Relaxed point defects in MgZrO3 (R3c)

Each is one defect in a periodic cell, named by the atoms that it adds and removes. Nearby atoms may have rearranged, and its site needn't be the most stable one. Unless it was free, the lattice is the bulk crystal's, which may come from another functional.

One interstitial Ne atom (Mg16NeO48Zr16, charge +2), loosely relaxed in r2SCAN:
81
Lattice="-5.288 -9.1591 0 -10.576 0 0 -5.288 -3.053 -9.491" pbc="T T T"
Mg -13.188 -7.606 -9.486
Mg -15.741 -12.102 -9.434
Mg -15.847 -3.079 -9.433
Zr -18.473 -10.688 -9.061
Zr -13.17 -10.637 -8.8
Zr -10.501 -6.168 -8.798
Zr -15.829 -6.129 -8.8
O -15.022 -10.827 -7.959
O -14.784 -7.657 -7.975
O -9.506 -7.639 -7.968
O -7.132 -6.273 -7.985
O -12.396 -6.202 -8.043
O -15.067 -4.441 -7.979
O -9.798 -4.414 -8.012
O -12.351 -8.98 -7.947
O -6.821 -3.02 -7.94
O -12.2 -2.937 -7.901
O -9.563 -10.833 -7.811
O -17.774 -9.147 -7.843
Mg -15.841 -9.176 -7.107
Mg -10.533 -9.171 -7.1
Mg -13.205 -4.586 -7.126
Mg -7.921 -4.57 -7.133
Zr -13.243 -7.637 -6.466
Zr -10.509 -3.077 -6.456
Zr -7.921 -7.555 -6.437
Zr -5.316 -3.136 -6.444
Mg -18.527 -10.668 -6.237
O -14.001 -3.267 -5.689
O -16.644 -10.557 -5.639
O -14.281 -9.146 -5.616
O -9.016 -9.066 -5.639
O -16.675 -7.792 -5.579
O -13.992 -5.981 -5.613
O -8.768 -5.912 -5.622
O -6.341 -4.652 -5.6
O -11.601 -4.554 -5.603
O -8.669 -3.188 -5.623
O -11.282 -10.579 -5.518
O -11.391 -7.762 -5.55
Mg -13.212 -10.659 -4.801
Mg -15.814 -6.133 -4.724
Mg -10.584 -6.064 -4.727
Zr -16.001 -9.195 -4.098
Zr -10.662 -9.046 -4.118
Zr -7.93 -4.598 -4.098
Zr -13.173 -4.517 -4.106
Ne -3.641 -1.651 -3.993
O -12.519 -9.264 -3.327
O -12.138 -6.08 -3.251
O -4.472 -4.731 -3.276
O -15.127 -7.513 -3.234
O -9.747 -7.487 -3.229
O -6.888 -6.094 -3.191
O -9.766 -4.724 -3.224
O -7.154 -2.917 -3.222
O -9.578 -1.559 -3.242
O -7.129 -9.283 -3.058
O -12.455 -3.004 -3.013
Mg -13.247 -7.584 -2.515
Mg -7.935 -7.624 -2.296
Mg -5.357 -3.25 -2.34
Mg -10.595 -3.106 -2.322
O -5.01 -1.279 -2.302
Zr -8.068 -1.52 -1.863
Zr -10.537 -6.089 -1.732
Zr -5.292 -6.147 -1.738
Zr -2.553 -1.521 -1.627
O -5.928 -1.422 -1.133
O -14.045 -9.026 -0.899
O -11.57 -7.648 -0.909
O -13.982 -6.219 -0.917
O -6.063 -4.405 -0.86
O -8.969 -3.025 -0.858
O -8.615 -8.981 -0.761
O -6.254 -7.599 -0.757
O -8.7 -6.245 -0.837
O -11.326 -4.469 -0.793
O -3.715 -3.046 -0.823
O -11.359 -1.684 -0.778
Mg -13.196 -4.563 -0.007

One interstitial Ne atom (Mg16NeO48Zr16, charge +4, atomic moments summing to 1.7 μB), loosely relaxed in r2SCAN:
81
Lattice="-5.288 -9.1591 0 -10.576 0 0 -5.288 -3.053 -9.491" pbc="T T T"
Mg -15.773 -12.061 -9.37
Mg -15.796 -3.028 -9.384
Zr -18.461 -10.663 -9.03
Zr -13.173 -10.631 -8.782
Zr -10.514 -6.158 -8.786
Zr -15.817 -6.12 -8.762
O -14.786 -7.668 -7.963
O -9.49 -7.636 -7.992
O -7.143 -6.262 -8.008
O -12.386 -6.21 -8.026
O -15.048 -4.444 -7.955
O -9.782 -4.415 -8.007
O -15.008 -10.816 -7.919
O -12.352 -8.967 -7.941
O -6.824 -3.023 -7.943
O -12.17 -2.923 -7.894
O -9.578 -10.857 -7.833
O -17.766 -9.139 -7.824
Mg -10.51 -9.191 -7.161
Mg -13.181 -4.555 -7.163
Mg -15.848 -9.18 -7.084
Mg -7.918 -4.558 -7.112
Zr -13.249 -7.644 -6.485
Zr -7.906 -7.544 -6.456
Zr -10.485 -3.079 -6.435
Zr -5.313 -3.136 -6.431
Mg -18.5 -10.664 -6.194
O -13.991 -3.245 -5.653
O -16.621 -10.569 -5.596
O -14.239 -9.144 -5.556
O -9.004 -9.085 -5.628
O -16.678 -7.819 -5.572
O -11.369 -7.721 -5.566
O -14.021 -5.977 -5.609
O -8.756 -5.917 -5.619
O -6.338 -4.659 -5.597
O -11.617 -4.549 -5.602
O -8.654 -3.204 -5.603
O -11.268 -10.562 -5.533
Mg -13.175 -10.697 -4.793
Mg -15.864 -6.164 -4.713
Mg -10.562 -6.015 -4.72
Zr -10.601 -8.968 -4.222
Zr -13.253 -4.666 -4.199
Zr -15.982 -9.189 -4.083
Zr -7.908 -4.606 -4.087
Ne -3.782 -1.745 -3.797
O -12.479 -9.281 -3.332
O -12.14 -6.091 -3.263
O -4.484 -4.742 -3.271
O -15.104 -7.52 -3.223
O -9.729 -7.468 -3.224
O -6.873 -6.12 -3.197
O -9.755 -4.732 -3.225
O -7.161 -2.913 -3.198
O -9.58 -1.563 -3.223
O -7.146 -9.361 -3.046
O -12.408 -3.016 -2.976
Mg -13.229 -7.583 -2.452
Mg -7.926 -7.619 -2.294
Mg -5.364 -3.255 -2.344
Mg -10.515 -3.124 -2.303
O -5.315 -1.185 -2.167
Zr -8.111 -1.54 -1.821
Zr -5.296 -6.161 -1.722
Zr -10.522 -6.093 -1.725
Zr -2.477 -1.422 -1.486
O -6.044 -1.411 -0.957
O -14.021 -9.008 -0.9
O -11.579 -7.63 -0.905
O -13.986 -6.214 -0.909
O -11.375 -4.405 -0.868
O -6.043 -4.4 -0.853
O -3.731 -2.968 -0.918
O -8.677 -8.962 -0.765
O -6.281 -7.622 -0.769
O -8.704 -6.242 -0.825
O -8.973 -3.055 -0.841
O -11.265 -1.649 -0.751
Mg -7.885 -4.561 -0.004
Mg -2.646 -4.539 -0.039

One interstitial Ne atom (Mg16NeO48Zr16, charge +1, atomic moments summing to 0.8 μB), loosely relaxed in r2SCAN:
81
Lattice="-5.288 -9.1591 0 -10.576 0 0 -5.288 -3.053 -9.491" pbc="T T T"
Mg -15.788 -12.186 -9.471
Mg -13.209 -7.624 -9.47
Mg -7.94 -7.599 -9.489
Mg -5.296 -3.076 -9.45
Zr -18.493 -10.687 -9.081
Zr -13.207 -10.652 -8.798
Zr -15.841 -6.127 -8.798
Zr -10.564 -6.12 -8.806
O -15.059 -10.834 -7.967
O -12.391 -8.988 -7.952
O -14.809 -7.662 -7.964
O -9.517 -7.617 -7.991
O -7.139 -6.273 -7.969
O -12.436 -6.222 -8
O -15.081 -4.439 -7.978
O -9.806 -4.409 -7.97
O -6.851 -3.029 -7.949
O -12.249 -2.915 -7.859
O -9.599 -10.833 -7.842
O -17.794 -9.164 -7.839
Mg -15.859 -9.172 -7.095
Mg -10.558 -9.145 -7.133
Mg -13.232 -4.585 -7.108
Mg -7.938 -4.566 -7.122
Zr -13.248 -7.632 -6.455
Zr -7.94 -7.544 -6.453
Zr -5.34 -3.121 -6.45
Zr -10.519 -3.065 -6.446
Mg -18.529 -10.672 -6.312
O -9.056 -9.055 -5.698
O -14.04 -3.276 -5.691
O -11.314 -10.568 -5.553
O -16.652 -10.545 -5.634
O -14.275 -9.152 -5.602
O -16.698 -7.796 -5.576
O -11.409 -7.741 -5.579
O -14.017 -5.98 -5.595
O -8.777 -5.909 -5.611
O -6.359 -4.644 -5.6
O -11.622 -4.539 -5.588
O -8.681 -3.181 -5.605
Mg -13.215 -10.659 -4.752
Mg -15.841 -6.132 -4.721
Mg -10.603 -6.072 -4.729
Ne -3.016 -1.514 -4.254
Zr -15.949 -9.192 -4.081
Zr -10.611 -9.079 -4.144
Zr -7.936 -4.586 -4.084
Zr -13.204 -4.522 -4.088
O -12.456 -9.291 -3.294
O -12.152 -6.086 -3.252
O -4.495 -4.702 -3.252
O -15.104 -7.488 -3.249
O -9.748 -7.481 -3.243
O -6.894 -6.093 -3.194
O -9.771 -4.724 -3.208
O -7.154 -2.916 -3.213
O -9.552 -1.55 -3.233
O -7.017 -9.227 -2.965
O -12.441 -3.066 -2.958
O -4.632 -1.354 -2.709
Mg -13.238 -7.609 -2.531
Mg -7.936 -7.612 -2.285
Mg -5.345 -3.155 -2.29
Mg -10.569 -3.079 -2.303
Zr -7.982 -1.531 -1.787
Zr -10.559 -6.094 -1.734
Zr -5.298 -6.121 -1.737
Zr -2.578 -1.528 -1.649
O -14.066 -9.019 -0.914
O -11.585 -7.677 -0.918
O -13.984 -6.209 -0.921
O -8.979 -3.037 -0.851
O -6.089 -1.611 -0.862
O -8.654 -8.995 -0.767
O -8.723 -6.252 -0.838
O -11.337 -4.497 -0.763
O -6.078 -4.432 -0.845
O -3.717 -3.025 -0.789
O -11.366 -1.704 -0.765
O -6.276 -7.571 -0.744

One interstitial Ne atom (Mg16NeO48Zr16, charge +3, atomic moments summing to 0.8 μB), loosely relaxed in r2SCAN:
81
Lattice="-5.288 -9.1591 0 -10.576 0 0 -5.288 -3.053 -9.491" pbc="T T T"
Mg -18.488 -7.627 -9.487
Mg -15.77 -12.09 -9.421
Mg -15.832 -3.05 -9.418
Zr -18.475 -10.683 -9.055
Zr -13.175 -10.621 -8.78
Zr -10.501 -6.164 -8.814
Zr -15.832 -6.112 -8.793
O -14.791 -7.657 -7.988
O -9.503 -7.633 -7.977
O -7.13 -6.278 -7.983
O -12.382 -6.211 -8.039
O -15.066 -4.44 -7.973
O -9.783 -4.414 -8.025
O -15.027 -10.821 -7.948
O -12.344 -8.967 -7.949
O -6.828 -3.017 -7.942
O -12.182 -2.947 -7.926
O -9.578 -10.841 -7.825
O -17.779 -9.148 -7.838
Mg -13.195 -4.573 -7.171
Mg -15.854 -9.174 -7.102
Mg -10.521 -9.17 -7.104
Mg -7.92 -4.568 -7.128
Zr -13.235 -7.664 -6.484
Zr -10.503 -3.081 -6.46
Zr -7.928 -7.553 -6.435
Zr -5.322 -3.13 -6.444
Mg -18.526 -10.657 -6.226
O -13.989 -3.271 -5.691
O -16.649 -10.582 -5.609
O -14.287 -9.151 -5.615
O -9.016 -9.071 -5.629
O -16.685 -7.817 -5.574
O -14.029 -5.993 -5.635
O -8.766 -5.91 -5.621
O -6.344 -4.651 -5.606
O -11.616 -4.562 -5.611
O -8.669 -3.191 -5.625
O -11.279 -10.574 -5.518
O -11.399 -7.76 -5.544
Mg -13.207 -10.666 -4.796
Mg -15.863 -6.152 -4.726
Mg -10.575 -6.062 -4.733
Zr -13.238 -4.65 -4.201
Zr -15.988 -9.199 -4.093
Zr -10.659 -9.051 -4.117
Zr -7.927 -4.593 -4.099
Ne -3.616 -1.693 -3.958
O -12.521 -9.262 -3.329
O -12.152 -6.087 -3.271
O -4.477 -4.732 -3.292
O -15.128 -7.51 -3.241
O -9.749 -7.48 -3.223
O -6.888 -6.097 -3.197
O -9.768 -4.724 -3.23
O -7.153 -2.912 -3.224
O -9.568 -1.555 -3.232
O -7.132 -9.333 -3.032
O -12.413 -3.027 -2.979
Mg -13.251 -7.592 -2.497
Mg -5.355 -3.244 -2.359
Mg -7.929 -7.614 -2.303
Mg -10.515 -3.097 -2.295
O -5.002 -1.271 -2.286
Zr -8.045 -1.506 -1.853
Zr -10.527 -6.092 -1.742
Zr -5.295 -6.148 -1.734
Zr -2.57 -1.443 -1.524
O -5.912 -1.428 -1.12
O -14.04 -9.018 -0.9
O -11.577 -7.632 -0.913
O -13.988 -6.221 -0.919
O -11.361 -4.427 -0.855
O -6.052 -4.395 -0.871
O -3.675 -3.052 -0.854
O -6.275 -7.598 -0.763
O -8.704 -6.234 -0.837
O -8.961 -3.012 -0.847
O -11.348 -1.664 -0.766
O -8.648 -8.938 -0.747
Mg -7.895 -4.544 -0.009

One interstitial Ne atom (Mg38NeO114Zr38), relaxed in r2SCAN:
191
Lattice="7.932 10.6856 4.7455 13.22 -1.5265 -4.7455 -5.288 12.2121 -4.7455" pbc="T T T"
Mg 7.933 10.689 -9.483
O 8.728 9.306 -7.98
O 6.341 10.689 -7.982
O 8.729 12.067 -7.982
Mg 5.296 9.16 -7.114
Mg 10.575 9.159 -7.11
Mg 7.938 13.745 -7.113
Zr 10.578 6.105 -6.473
Zr 2.647 10.697 -6.466
Zr 7.933 10.693 -6.471
Zr 10.588 15.251 -6.453
O 12.398 3.188 -5.62
O 9.525 4.586 -5.61
O 7.139 5.957 -5.609
O 12.423 5.966 -5.609
O 4.5 7.778 -5.625
O 9.786 7.777 -5.612
O 1.59 9.167 -5.625
O 6.885 9.164 -5.613
O 12.164 9.173 -5.609
O -0.802 10.54 -5.613
O 4.494 10.541 -5.612
O 9.773 10.542 -5.611
O 1.848 12.364 -5.609
O 7.133 12.358 -5.609
O 12.428 12.356 -5.607
O 4.236 13.743 -5.607
O 9.518 13.726 -5.607
O 7.135 15.12 -5.612
O 12.425 15.103 -5.584
O 9.802 16.926 -5.572
O 12.168 18.345 -5.571
Mg 2.644 7.633 -4.789
Mg 10.559 3.047 -4.74
Mg 7.938 7.633 -4.745
Mg 13.21 7.648 -4.742
Mg -0.003 12.219 -4.745
Mg 5.286 12.214 -4.737
Mg 10.577 12.21 -4.737
Mg 7.932 16.793 -4.736
Mg 13.219 16.792 -4.736
Zr 10.577 0.004 -4.089
Zr 7.933 4.582 -4.095
Zr 13.193 4.563 -4.114
Zr -0.005 9.17 -4.109
Zr 5.299 9.158 -4.108
Zr 10.57 9.165 -4.097
Zr -2.646 13.732 -4.097
Zr 2.641 13.739 -4.094
Zr 7.932 13.735 -4.097
Zr 13.221 13.735 -4.089
Zr 15.867 18.321 -4.098
Zr 10.576 18.319 -4.04
O 3.449 6.257 -3.28
O 1.05 7.625 -3.279
O 6.353 7.634 -3.256
O 3.433 9.018 -3.279
O 0.788 10.844 -3.257
O 8.73 -0.142 -3.231
O 6.079 1.675 -3.238
O 11.375 1.678 -3.237
O 3.692 3.059 -3.238
O 8.978 3.056 -3.235
O 14.285 3.072 -3.242
O 6.088 4.433 -3.238
O 11.361 4.425 -3.245
O 8.733 6.251 -3.24
O 11.61 7.653 -3.225
O -1.842 9.013 -3.238
O 8.728 9.014 -3.238
O 14.024 8.991 -3.242
O 6.082 10.827 -3.237
O 11.373 10.832 -3.237
O 16.66 10.847 -3.245
O -1.594 12.212 -3.239
O 3.693 12.216 -3.237
O 8.983 12.213 -3.234
O 14.273 12.208 -3.236
O 0.797 13.597 -3.24
O 6.087 13.587 -3.237
O 11.374 13.589 -3.237
O 16.664 13.595 -3.235
O -1.857 15.388 -3.225
O 3.441 15.408 -3.235
O 8.72 15.408 -3.235
O 14.019 15.408 -3.232
O 1.064 16.786 -3.244
O 6.334 16.792 -3.232
O 11.631 16.787 -3.224
O 16.918 16.796 -3.238
O 3.436 18.172 -3.237
O 8.721 18.171 -3.224
O 14.024 18.166 -3.235
O 11.375 19.999 -3.223
O 13.91 6.206 -3.144
Mg 7.928 1.531 -2.364
Mg 0.003 6.094 -2.378
Mg 5.297 6.116 -2.376
Mg 10.577 6.104 -2.364
Mg 2.631 10.689 -2.377
Mg 7.932 10.686 -2.364
Mg 13.222 10.678 -2.367
Mg 0.001 15.267 -2.363
Mg 5.287 15.26 -2.365
Mg 10.572 15.258 -2.369
Mg 15.869 15.266 -2.365
Mg 7.927 19.852 -2.369
Mg 15.863 6.107 -2.204
Zr 2.644 7.633 -1.826
Zr 10.577 3.05 -1.724
Zr -0.004 3.051 -1.729
Zr 5.288 3.056 -1.727
Zr 7.936 7.631 -1.729
Zr 13.2 7.63 -1.707
Zr 18.515 7.651 -1.707
Zr -0.001 12.217 -1.729
Zr 5.285 12.211 -1.726
Zr 10.581 12.208 -1.726
Zr 15.86 12.214 -1.724
Zr 2.647 16.795 -1.724
Zr 7.92 16.79 -1.721
Zr 13.228 16.783 -1.721
Zr 5.282 21.37 -1.726
O 1.849 0.142 -0.865
O 4.236 1.534 -0.867
O 1.838 2.896 -0.863
O 7.13 2.905 -0.864
O 4.486 4.724 -0.862
O 9.788 4.72 -0.862
O 1.568 6.071 -0.944
O 6.905 6.091 -0.873
O 4.535 7.483 -0.944
O 9.775 7.484 -0.862
O 1.829 9.345 -0.943
O 7.15 9.304 -0.863
O 12.415 9.32 -0.862
O 4.242 10.682 -0.863
O 9.53 10.691 -0.865
O 14.814 10.685 -0.867
O 20.101 10.692 -0.862
O 1.848 12.094 -0.873
O 7.129 12.062 -0.866
O 12.424 12.069 -0.863
O 17.701 12.061 -0.861
O 4.495 13.883 -0.864
O 9.781 13.881 -0.867
O 15.071 13.885 -0.862
O 1.594 15.276 -0.862
O 6.876 15.264 -0.864
O 12.169 15.262 -0.867
O 4.489 16.643 -0.863
O 9.774 16.639 -0.88
O 1.846 18.465 -0.866
O 7.132 18.467 -0.867
O 4.239 19.844 -0.863
O 1.863 21.225 -0.862
O 12.154 6.112 -0.84
O 15.044 7.474 -0.826
O 17.724 9.315 -0.839
Mg 2.635 4.564 0.002
Mg 7.945 4.569 0.005
Mg 5.307 9.16 0.003
Mg 10.572 9.16 0.008
Mg 15.864 9.16 0.01
Mg 7.928 13.734 0.001
Mg 13.222 13.74 0.008
Mg 2.646 13.757 0.005
Mg 5.288 18.317 0.007
Ne 2.645 7.631 0.455
Zr 5.316 6.091 0.633
Zr 2.642 10.718 0.633
Zr 7.94 10.688 0.649
Zr 13.216 10.688 0.648
Zr 10.569 15.257 0.637
Zr 10.572 6.107 0.656
Zr 5.289 15.263 0.65
O 6.062 7.784 1.504
O 11.368 7.78 1.508
O 8.982 9.16 1.509
O 14.272 9.17 1.511
O 6.111 10.543 1.521
O 11.373 10.54 1.511
O 8.729 12.359 1.507
O 6.335 13.737 1.506
O 8.723 15.106 1.489
O 6.082 16.935 1.507
O 3.536 5.892 1.604
O 3.706 9.275 1.603
Mg 7.924 7.635 2.378
Mg 5.286 12.212 2.382
Mg 10.576 12.213 2.381
